Relaxed structures from a DFT study of Y on Si's site in SiC (P63mc)

They can include metastable forms and reference structures, such as a clean host or a free molecule. Learned potentials proposed many of the starting structures, and made any amorphous part.

A periodic cell (C200Si199Y, charge +1), relaxed in HSE06:
400
Lattice="15.3638 0 0 -7.6819 13.3055 0 0 0 20.1123" pbc="T T T"
Si 0 0 -0.001
Si 3.073 0 -0.002
Si 6.145 0 -0.001
Si -4.609 7.983 -0.001
Si -6.146 10.645 0
Si -3.073 10.645 0
C 0.001 0 1.887
C 3.073 0.002 1.887
C 6.145 0 1.887
C 9.22 0.001 1.881
C 12.29 0.001 1.881
C -1.538 2.663 1.883
C 1.537 2.663 1.886
C 4.608 2.663 1.886
C 7.684 2.663 1.883
C 10.755 2.663 1.884
C -3.073 5.324 1.884
C -0.002 5.325 1.882
C 3.073 5.326 1.879
C 6.147 5.325 1.882
C 9.219 5.324 1.884
C -4.609 7.984 1.885
C -1.537 7.984 1.883
C 1.536 7.985 1.882
C 4.609 7.985 1.882
C 7.682 7.984 1.883
C -6.146 10.647 1.888
C -3.073 10.647 1.888
C 0.001 10.644 1.88
C 3.073 10.645 1.882
C 6.144 10.644 1.88
Si -0.003 1.777 2.505
Si 3.073 1.773 2.51
Si 6.148 1.777 2.505
Si 9.219 1.775 2.509
Si 12.29 1.775 2.509
Si -1.538 4.438 2.509
Si 1.536 4.442 2.502
Si 4.609 4.442 2.502
Si 7.683 4.438 2.509
Si 10.755 4.437 2.511
Si -3.073 7.098 2.511
Si 0 7.099 2.508
Si 3.073 7.099 2.508
Si 6.145 7.099 2.508
Si 9.218 7.098 2.511
Si -4.609 9.757 2.511
Si -1.534 9.757 2.507
Si 1.537 9.758 2.509
Si 4.608 9.758 2.509
Si 7.679 9.757 2.507
Si -6.143 12.421 2.513
Si -3.076 12.421 2.513
Si 0.004 12.417 2.503
Si 3.073 12.418 2.507
Si 6.141 12.417 2.503
C -0.003 1.777 4.398
C 3.073 1.775 4.412
C 6.148 1.777 4.398
C 9.219 1.774 4.403
C 12.29 1.774 4.403
C -1.537 4.438 4.403
C 1.536 4.447 4.393
C 4.609 4.447 4.393
C 7.682 4.438 4.403
C 10.755 4.437 4.405
C -3.073 7.098 4.405
C 0 7.1 4.4
C 3.073 7.1 4.402
C 6.145 7.1 4.4
C 9.218 7.098 4.405
C -4.609 9.758 4.403
C -1.532 9.758 4.397
C 1.538 9.757 4.402
C 4.608 9.757 4.402
C 7.677 9.758 4.397
C -6.142 12.423 4.417
C -3.076 12.423 4.417
C 0.008 12.414 4.393
C 3.073 12.417 4.399
C 6.138 12.414 4.393
Si 3.073 0.005 5.041
Si 9.222 -0.001 5.016
Si 12.287 -0.001 5.016
Si 1.531 2.678 4.996
Si 4.614 2.678 4.996
Si 7.686 2.665 5.018
Si 10.755 2.663 5.022
Si 13.824 2.665 5.018
Si -3.074 5.325 5.023
Si -0.002 5.33 5.016
Si 3.073 5.33 5.016
Si 6.148 5.33 5.016
Si 9.219 5.325 5.023
Si -4.609 7.984 5.025
Si -1.535 7.985 5.021
Si 1.536 7.985 5.021
Si 4.609 7.985 5.021
Si 7.681 7.985 5.021
Si -3.067 10.638 5.014
Si 0.003 10.642 5.019
Si 3.073 10.644 5.021
Si 6.142 10.642 5.019
Si 9.212 10.638 5.014
Si -1.521 13.302 4.997
Si 7.667 13.302 4.997
C 1.528 2.695 6.879
C 4.618 2.695 6.879
C 7.685 2.664 6.909
C 10.755 2.661 6.91
C 13.824 2.664 6.909
C -3.073 5.325 6.911
C -0.002 5.333 6.904
C 3.073 5.327 6.908
C 6.148 5.333 6.904
C 9.219 5.325 6.911
C -4.609 7.986 6.914
C -1.533 7.984 6.907
C 1.537 7.985 6.91
C 4.608 7.985 6.91
C 7.679 7.984 6.907
C -3.057 10.636 6.892
C 0.004 10.643 6.909
C 3.073 10.643 6.91
C 6.141 10.643 6.909
C 9.203 10.636 6.892
C -1.505 13.296 6.878
C 1.544 13.302 6.904
C 4.602 13.302 6.904
C 7.651 13.296 6.878
C 3.073 0.013 7.013
Si 1.454 0.934 7.453
Si 4.691 0.934 7.453
Si 7.704 0.889 7.528
Si 10.755 0.887 7.535
Si 13.806 0.889 7.528
Si -0.015 3.569 7.526
Si 3.073 3.558 7.52
Si 6.16 3.569 7.526
Si 9.223 3.553 7.539
Si 12.286 3.553 7.539
Si -1.538 6.214 7.537
Si 1.535 6.214 7.536
Si 4.611 6.214 7.536
Si 7.684 6.214 7.537
Si 10.755 6.211 7.541
Si -3.066 8.862 7.543
Si 0.001 8.868 7.539
Si 3.073 8.87 7.539
Si 6.144 8.868 7.539
Si 9.212 8.862 7.543
Si -4.609 11.45 7.533
Si -1.531 11.525 7.53
Si 1.54 11.529 7.538
Si 4.606 11.529 7.538
Si 7.676 11.525 7.53
C 1.141 1.1 9.302
C 5.004 1.1 9.302
C 7.737 0.895 9.424
C 10.755 0.889 9.429
C 13.773 0.895 9.424
C 3.073 3.532 9.425
C -0.036 3.589 9.423
C 6.182 3.589 9.423
C 9.226 3.553 9.431
C 12.283 3.553 9.431
C -1.538 6.206 9.43
C 1.538 6.208 9.431
C 4.608 6.208 9.431
C 7.683 6.206 9.43
C 10.755 6.206 9.432
C -3.048 8.829 9.434
C 9.193 8.829 9.434
C 0.004 8.864 9.432
C 3.073 8.868 9.432
C 6.142 8.864 9.432
C -4.609 11.274 9.36
C -1.538 11.526 9.429
C 1.539 11.526 9.432
C 4.606 11.526 9.432
C 7.683 11.526 9.429
Y 3.073 0.117 9.856
Si 7.702 2.67 10.058
Si 10.755 2.662 10.057
Si 13.807 2.67 10.058
Si 1.489 2.758 10.086
Si 4.656 2.758 10.086
Si -3.075 5.324 10.057
Si 3.073 5.334 10.059
Si 9.221 5.324 10.057
Si -0.009 5.351 10.063
Si 6.154 5.351 10.063
Si -1.526 7.968 10.061
Si 1.54 7.984 10.057
Si 4.605 7.984 10.057
Si 7.671 7.968 10.061
Si 10.755 7.975 10.055
Si -3.064 10.591 10.06
Si 0.007 10.633 10.058
Si 3.073 10.637 10.057
Si 6.138 10.633 10.058
Si 9.21 10.591 10.06
Si -1.429 13.275 10.084
Si 1.564 13.293 10.063
Si 4.581 13.293 10.063
Si 7.574 13.275 10.084
C 7.684 2.66 11.94
C 10.755 2.659 11.941
C 13.826 2.66 11.94
C -3.073 5.321 11.941
C 0 5.324 11.945
C 3.073 5.32 11.943
C 6.145 5.324 11.945
C 9.218 5.321 11.941
C -4.609 7.981 11.942
C -1.533 7.979 11.945
C 1.537 7.981 11.942
C 4.608 7.981 11.942
C 7.678 7.979 11.945
C -3.07 10.639 11.946
C 0.001 10.641 11.943
C 3.073 10.641 11.943
C 6.145 10.641 11.943
C 9.216 10.639 11.946
C 1.539 13.301 11.945
C 4.606 13.301 11.945
C 1.535 2.663 11.951
C 4.61 2.663 11.951
C -1.532 13.301 11.951
C 7.677 13.301 11.951
C 3.073 0.001 12.114
Si -0.007 1.773 12.58
Si 3.073 1.767 12.615
Si 6.152 1.773 12.58
Si 9.221 1.772 12.574
Si 12.288 1.772 12.574
Si -1.539 4.437 12.574
Si 1.535 4.443 12.585
Si 4.611 4.443 12.585
Si 7.684 4.437 12.574
Si 10.755 4.435 12.572
Si -3.073 7.096 12.573
Si 0 7.098 12.579
Si 3.073 7.098 12.575
Si 6.145 7.098 12.579
Si 9.218 7.096 12.573
Si -4.609 9.755 12.576
Si -1.537 9.753 12.577
Si 1.537 9.754 12.574
Si 4.608 9.754 12.574
Si 7.682 9.753 12.577
Si -6.139 12.412 12.602
Si -3.079 12.412 12.602
Si 0.007 12.411 12.584
Si 3.073 12.413 12.579
Si 6.139 12.411 12.584
C 0.001 1.772 14.467
C 3.073 1.794 14.495
C 6.144 1.772 14.467
C 9.218 1.773 14.463
C 12.291 1.773 14.463
C -1.536 4.434 14.463
C 1.535 4.438 14.469
C 4.61 4.438 14.469
C 7.682 4.434 14.463
C 10.755 4.434 14.462
C -3.073 7.095 14.463
C 0 7.095 14.466
C 3.073 7.095 14.464
C 6.145 7.095 14.467
C 9.218 7.095 14.463
C -4.609 9.758 14.468
C -1.534 9.754 14.467
C 1.537 9.756 14.464
C 4.609 9.756 14.464
C 7.68 9.754 14.467
C -6.163 12.408 14.49
C -3.056 12.408 14.49
C 0.004 12.416 14.469
C 3.073 12.417 14.466
C 6.142 12.416 14.469
Si 9.22 -0.001 15.089
Si 12.289 -0.001 15.089
Si -1.537 2.661 15.088
Si 1.534 2.666 15.1
Si 4.611 2.666 15.1
Si 7.682 2.661 15.088
Si 10.755 2.661 15.085
Si -3.074 5.322 15.085
Si -0.002 5.323 15.089
Si 3.073 5.324 15.09
Si 6.148 5.323 15.089
Si 9.219 5.322 15.085
Si -4.609 7.983 15.087
Si -1.537 7.982 15.087
Si 1.536 7.983 15.087
Si 4.609 7.983 15.087
Si 7.682 7.982 15.087
Si -3.069 10.639 15.097
Si 0.001 10.641 15.089
Si 3.073 10.642 15.087
Si 6.145 10.641 15.089
Si 9.215 10.639 15.097
Si -4.609 13.303 15.081
Si -1.532 13.302 15.098
Si 7.677 13.302 15.098
C 3.073 0 16.972
C 6.149 0.001 16.979
C 9.219 0.001 16.972
C 12.291 0.001 16.972
C 15.36 0.001 16.979
C -1.537 2.661 16.972
C 1.533 2.663 16.98
C 4.613 2.663 16.98
C 7.683 2.661 16.972
C 10.755 2.661 16.969
C -3.073 5.322 16.97
C -0.001 5.322 16.972
C 3.073 5.322 16.973
C 6.147 5.322 16.972
C 9.219 5.322 16.97
C -4.609 7.982 16.972
C -1.537 7.982 16.972
C 1.536 7.983 16.97
C 4.609 7.983 16.97
C 7.683 7.982 16.972
C -3.073 10.641 16.979
C 0 10.644 16.972
C 3.073 10.644 16.97
C 6.145 10.644 16.972
C 9.218 10.641 16.979
Si 1.537 0.886 17.602
Si 4.609 0.886 17.602
Si 7.683 0.888 17.603
Si 10.755 0.888 17.599
Si 13.826 0.888 17.603
Si -0.002 3.549 17.603
Si 3.073 3.548 17.602
Si 6.148 3.549 17.603
Si 9.219 3.549 17.598
Si 12.29 3.549 17.598
Si -1.538 6.209 17.599
Si 1.535 6.21 17.599
Si 4.61 6.21 17.599
Si 7.683 6.209 17.599
Si 10.755 6.209 17.599
Si -3.073 8.869 17.603
Si -0.001 8.869 17.599
Si 3.073 8.87 17.599
Si 6.146 8.869 17.599
Si 9.219 8.869 17.603
Si -4.609 11.531 17.602
Si -1.537 11.531 17.602
Si 1.537 11.531 17.599
Si 4.609 11.531 17.599
Si 7.682 11.531 17.602
C 1.536 0.887 19.494
C 4.609 0.887 19.494
C 7.682 0.888 19.493
C 10.755 0.889 19.489
C 13.827 0.888 19.493
C -0.001 3.549 19.493
C 3.073 3.549 19.492
C 6.147 3.549 19.493
C 9.219 3.549 19.49
C 12.29 3.549 19.49
C -1.538 6.21 19.49
C 1.535 6.21 19.489
C 4.61 6.21 19.489
C 7.683 6.21 19.49
C 10.755 6.21 19.49
C -3.073 8.87 19.494
C 0 8.87 19.489
C 3.073 8.871 19.489
C 6.146 8.87 19.489
C 9.219 8.87 19.494
C -4.609 11.532 19.494
C -1.536 11.532 19.493
C 1.537 11.532 19.489
C 4.609 11.532 19.489
C 7.682 11.532 19.493
Si 9.219 0.001 20.108
Si 12.29 0.001 20.108
Si -1.538 2.663 20.11
Si 1.536 2.662 20.11
Si 4.609 2.662 20.11
Si 7.684 2.663 20.11
Si 10.755 2.662 20.109
Si -3.073 5.323 20.11
Si -0.002 5.324 20.109
Si 3.073 5.325 20.107
Si 6.147 5.324 20.109
Si 9.219 5.323 20.11
Si -1.537 7.983 20.11
Si 1.536 7.984 20.108
Si 4.609 7.984 20.108
Si 7.682 7.983 20.11
Si 0.001 10.644 20.108
Si 3.073 10.645 20.108
Si 6.145 10.644 20.108

A periodic cell (C200Si199Y, net moment 1 μB), relaxed in HSE06:
400
Lattice="15.3638 0 0 -7.6819 13.3055 0 0 0 20.1123" pbc="T T T"
Si 1.536 7.985 0
Si 4.609 7.986 -0.001
Si 7.682 7.985 0
Si -3.073 10.65 0.027
C 3.046 0.028 1.846
C 6.172 0.028 1.846
C 9.222 0.004 1.881
C 12.291 0.002 1.882
C 15.36 0.004 1.881
C 1.528 2.67 1.876
C 4.609 2.668 1.882
C 7.69 2.67 1.876
C 10.756 2.661 1.882
C 13.826 2.661 1.882
C -0.002 5.32 1.879
C 3.071 5.325 1.884
C 6.147 5.325 1.884
C 9.22 5.32 1.879
C 12.291 5.319 1.881
C -1.535 7.963 1.859
C 1.535 7.985 1.887
C 4.609 7.985 1.885
C 7.683 7.985 1.887
C 10.753 7.963 1.859
C 3.077 10.648 1.88
C 6.141 10.648 1.88
C 0.02 10.654 1.86
C 9.198 10.654 1.861
C -3.073 10.658 1.972
Si -3.073 12.511 2.419
Si -0.004 1.777 2.51
Si 3.062 1.796 2.5
Si 6.156 1.796 2.5
Si 9.222 1.777 2.51
Si 12.291 1.774 2.512
Si -1.537 4.434 2.513
Si 1.532 4.44 2.511
Si 4.609 4.444 2.512
Si 7.685 4.44 2.511
Si 10.755 4.434 2.513
Si -3.073 7.094 2.508
Si 0.002 7.088 2.517
Si 3.073 7.099 2.515
Si 6.145 7.099 2.515
Si 9.216 7.088 2.517
Si -4.678 9.717 2.5
Si -1.468 9.717 2.5
Si 1.548 9.76 2.515
Si 4.609 9.76 2.513
Si 7.67 9.76 2.515
Si -6.151 12.419 2.498
Si 0.005 12.42 2.498
Si 3.075 12.419 2.511
Si 6.143 12.419 2.511
C -4.86 9.599 4.314
C -1.286 9.598 4.314
C -3.073 12.905 4.253
C -0.003 1.772 4.405
C 3.049 1.834 4.396
C 6.169 1.834 4.396
C 9.221 1.772 4.405
C 12.291 1.772 4.405
C -1.536 4.427 4.405
C 1.539 4.435 4.403
C 4.609 4.447 4.404
C 7.679 4.435 4.403
C 10.754 4.427 4.405
C 0.027 7.045 4.408
C 9.191 7.045 4.408
C -3.073 7.091 4.401
C 3.077 7.095 4.405
C 6.141 7.095 4.405
C 1.591 9.757 4.407
C 4.609 9.756 4.404
C 7.627 9.757 4.407
C -6.139 12.411 4.398
C -0.007 12.411 4.398
C 3.076 12.418 4.405
C 6.142 12.419 4.405
Y -3.072 10.76 4.875
Si 12.291 0.002 5.028
Si 3.003 0.09 5.046
Si 6.215 0.09 5.046
Si 1.513 2.684 5.033
Si 4.609 2.685 5.027
Si 7.705 2.684 5.033
Si 10.759 2.658 5.028
Si 13.823 2.658 5.028
Si 0.006 5.302 5.032
Si 3.071 5.326 5.027
Si 6.147 5.326 5.027
Si 9.212 5.302 5.032
Si 12.291 5.318 5.027
Si -1.5 7.939 5.023
Si 10.718 7.939 5.023
Si 1.542 7.977 5.025
Si 4.609 7.984 5.027
Si 7.676 7.977 5.025
Si 0.054 10.613 5.025
Si 3.094 10.644 5.032
Si 6.124 10.644 5.032
Si 9.164 10.613 5.025
Si 1.543 13.303 5.028
Si 7.675 13.303 5.028
C 3.071 -0.001 6.918
C 6.147 -0.001 6.918
C 1.533 2.661 6.917
C 4.609 2.662 6.912
C 7.685 2.661 6.917
C 10.755 2.658 6.915
C 13.827 2.658 6.915
C 0 5.315 6.918
C 3.072 5.321 6.913
C 6.146 5.321 6.913
C 9.218 5.315 6.918
C 12.291 5.319 6.915
C -1.536 7.976 6.916
C 1.537 7.982 6.914
C 4.609 7.983 6.914
C 7.681 7.982 6.914
C 10.753 7.976 6.916
C 0.002 10.642 6.916
C 3.077 10.645 6.918
C 6.141 10.645 6.918
C 9.216 10.642 6.916
C 1.536 13.303 6.914
C 4.609 13.304 6.915
C 7.682 13.303 6.914
C -3.073 10.641 7.129
Si 4.609 0.889 7.548
Si 10.756 0.885 7.544
Si 13.826 0.885 7.544
Si -0.004 3.547 7.549
Si 3.071 3.55 7.544
Si 6.147 3.55 7.544
Si 9.221 3.547 7.549
Si 12.291 3.547 7.544
Si -1.536 6.207 7.546
Si 1.534 6.208 7.543
Si 4.609 6.209 7.542
Si 7.683 6.208 7.543
Si 10.754 6.207 7.546
Si -0.003 8.866 7.545
Si 3.072 8.869 7.543
Si 6.146 8.869 7.543
Si 9.221 8.866 7.545
Si 1.537 11.527 7.546
Si 4.609 11.531 7.549
Si 7.681 11.527 7.546
Si 1.53 0.888 7.552
Si 7.688 0.888 7.552
Si -3.073 8.867 7.573
Si -4.611 11.521 7.585
Si -1.535 11.521 7.585
C 1.534 0.889 9.44
C 4.609 0.884 9.439
C 7.684 0.889 9.44
C 10.755 0.886 9.435
C 13.827 0.886 9.435
C -0.001 3.546 9.439
C 3.073 3.547 9.435
C 6.145 3.547 9.435
C 9.219 3.546 9.439
C 12.291 3.546 9.436
C -1.535 6.204 9.438
C 1.536 6.208 9.435
C 4.609 6.208 9.434
C 7.682 6.208 9.435
C 10.753 6.204 9.438
C -0.002 8.87 9.44
C 3.072 8.869 9.435
C 6.146 8.869 9.435
C 9.22 8.87 9.44
C 1.54 11.531 9.438
C 4.609 11.531 9.439
C 7.678 11.531 9.438
C -3.073 8.845 9.467
C -4.631 11.543 9.471
C -1.515 11.543 9.471
Si -3.073 10.641 10.046
Si 3.068 0.003 10.071
Si 6.15 0.003 10.071
Si 12.291 -0.001 10.057
Si 1.535 2.662 10.059
Si 4.609 2.66 10.058
Si 7.682 2.662 10.059
Si 10.755 2.66 10.057
Si 13.826 2.66 10.057
Si -3.073 5.321 10.057
Si 0 5.321 10.058
Si 3.072 5.323 10.055
Si 6.145 5.323 10.055
Si 9.218 5.321 10.058
Si -1.536 7.976 10.068
Si 1.535 7.983 10.057
Si 4.609 7.983 10.055
Si 7.683 7.983 10.057
Si 10.754 7.976 10.068
Si 0.007 10.644 10.07
Si 3.074 10.643 10.058
Si 6.144 10.643 10.058
Si 9.211 10.644 10.07
Si 1.538 13.304 10.058
Si 7.68 13.304 10.058
C 0 0 11.944
C 9.218 0 11.944
C 12.291 0 11.942
C -1.537 2.661 11.942
C 1.537 2.662 11.944
C 4.609 2.662 11.944
C 7.681 2.662 11.944
C 10.755 2.661 11.942
C -3.073 5.322 11.944
C 0.001 5.322 11.944
C 3.073 5.322 11.941
C 6.145 5.322 11.941
C 9.217 5.322 11.944
C 1.537 7.982 11.944
C 4.609 7.983 11.942
C 7.681 7.982 11.944
C -3.073 10.644 11.943
C 3.073 10.643 11.944
C 6.145 10.643 11.944
C 3.073 0.005 11.953
C 6.145 0.005 11.953
C -1.533 7.98 11.953
C 10.751 7.98 11.953
C 0.004 10.642 11.953
C 9.214 10.642 11.953
Si 0 1.774 12.57
Si 3.073 1.776 12.575
Si 6.145 1.776 12.575
Si 9.218 1.774 12.57
Si 12.291 1.774 12.57
Si -1.536 4.435 12.57
Si 1.537 4.436 12.57
Si 4.609 4.436 12.57
Si 7.681 4.436 12.57
Si 10.754 4.435 12.57
Si -3.073 7.096 12.574
Si 0.001 7.096 12.575
Si 3.073 7.096 12.57
Si 6.145 7.096 12.57
Si 9.216 7.096 12.575
Si -4.608 9.757 12.573
Si -1.537 9.757 12.573
Si 1.538 9.756 12.576
Si 4.609 9.756 12.571
Si 7.68 9.756 12.576
Si -6.146 12.418 12.574
Si -3.073 12.417 12.573
Si 0 12.418 12.574
Si 3.073 12.417 12.57
Si 6.145 12.417 12.57
C 0 1.775 14.461
C 3.073 1.776 14.466
C 6.145 1.776 14.466
C 9.218 1.775 14.461
C 12.291 1.774 14.461
C -1.536 4.436 14.461
C 1.537 4.437 14.461
C 4.609 4.437 14.462
C 7.681 4.437 14.461
C 10.754 4.436 14.461
C -3.073 7.096 14.465
C 0.001 7.097 14.466
C 3.073 7.097 14.462
C 6.145 7.097 14.462
C 9.217 7.097 14.466
C -4.609 9.758 14.466
C -1.537 9.758 14.466
C 1.537 9.757 14.466
C 4.609 9.757 14.462
C 7.681 9.757 14.466
C -6.146 12.419 14.465
C -3.073 12.419 14.465
C 0 12.419 14.465
C 3.073 12.418 14.461
C 6.145 12.418 14.461
Si -0.002 0.001 15.08
Si 3.072 0.001 15.083
Si 6.146 0.001 15.083
Si 9.22 0.001 15.08
Si 12.291 0 15.081
Si -1.537 2.662 15.081
Si 1.536 2.664 15.081
Si 4.609 2.664 15.083
Si 7.682 2.664 15.081
Si 10.755 2.662 15.081
Si -3.073 5.322 15.081
Si 0 5.323 15.082
Si 3.073 5.324 15.083
Si 6.145 5.324 15.083
Si 9.217 5.323 15.082
Si -4.609 7.984 15.085
Si -1.537 7.984 15.085
Si 1.537 7.983 15.085
Si 4.609 7.984 15.083
Si 7.681 7.983 15.085
Si -6.146 10.645 15.084
Si -3.073 10.645 15.084
Si 0 10.645 15.084
Si 3.074 10.644 15.082
Si 6.144 10.644 15.083
C 3.072 0.001 16.97
C 6.146 0.001 16.97
C 9.221 0.002 16.964
C 12.291 0.001 16.967
C 15.361 0.002 16.964
C -1.537 2.662 16.966
C 1.535 2.665 16.966
C 4.609 2.665 16.968
C 7.683 2.665 16.966
C 10.755 2.662 16.966
C -3.073 5.322 16.965
C 0 5.323 16.967
C 3.073 5.324 16.969
C 6.145 5.324 16.969
C 9.218 5.323 16.967
C -4.608 7.985 16.973
C -1.538 7.985 16.973
C 1.537 7.984 16.97
C 4.609 7.985 16.97
C 7.681 7.984 16.97
C -6.145 10.647 16.971
C -3.073 10.646 16.971
C -0.001 10.647 16.971
C 3.074 10.645 16.967
C 6.144 10.645 16.967
Si 1.531 0.891 17.588
Si 4.609 0.892 17.591
Si 7.687 0.891 17.588
Si 10.756 0.889 17.594
Si 13.826 0.889 17.594
Si 12.291 3.549 17.595
Si -0.002 3.55 17.594
Si 3.072 3.551 17.595
Si 6.146 3.551 17.595
Si 9.22 3.55 17.594
Si -1.537 6.208 17.593
Si 1.536 6.211 17.597
Si 4.609 6.211 17.598
Si 7.682 6.211 17.597
Si 10.755 6.208 17.593
Si -3.073 8.876 17.603
Si 0.001 8.871 17.597
Si 3.073 8.872 17.598
Si 6.145 8.872 17.598
Si 9.217 8.871 17.597
Si -4.607 11.531 17.599
Si -1.539 11.531 17.599
Si 1.539 11.534 17.592
Si 4.609 11.533 17.595
Si 7.679 11.534 17.592
C 1.526 0.895 19.475
C 4.609 0.893 19.481
C 7.692 0.895 19.475
C 10.757 0.89 19.486
C 13.825 0.89 19.486
C 12.291 3.548 19.486
C -0.003 3.551 19.484
C 3.071 3.551 19.487
C 6.147 3.551 19.487
C 9.221 3.551 19.484
C -1.538 6.206 19.48
C 1.535 6.211 19.489
C 4.609 6.211 19.49
C 7.683 6.211 19.489
C 10.756 6.206 19.48
C -3.073 8.879 19.502
C 0.001 8.872 19.486
C 3.073 8.872 19.49
C 6.145 8.872 19.49
C 9.217 8.872 19.486
C -4.607 11.533 19.497
C -1.539 11.533 19.497
C 1.542 11.537 19.48
C 4.609 11.534 19.486
C 7.676 11.537 19.48
Si 3.06 0.013 20.082
Si 6.158 0.013 20.082
Si 9.223 0.003 20.104
Si 12.291 0.002 20.108
Si 15.359 0.003 20.104
Si -1.538 2.663 20.108
Si 1.531 2.667 20.103
Si 4.609 2.667 20.105
Si 7.687 2.667 20.103
Si 10.756 2.663 20.108
Si -3.073 5.321 20.107
Si -0.002 5.323 20.107
Si 3.072 5.325 20.11
Si 6.146 5.325 20.11
Si 9.22 5.323 20.107
Si -1.535 7.976 20.1
Si 10.753 7.976 20.1
Si 0.01 10.649 20.098
Si 3.075 10.647 20.107
Si 6.143 10.647 20.107
Si 9.208 10.649 20.098
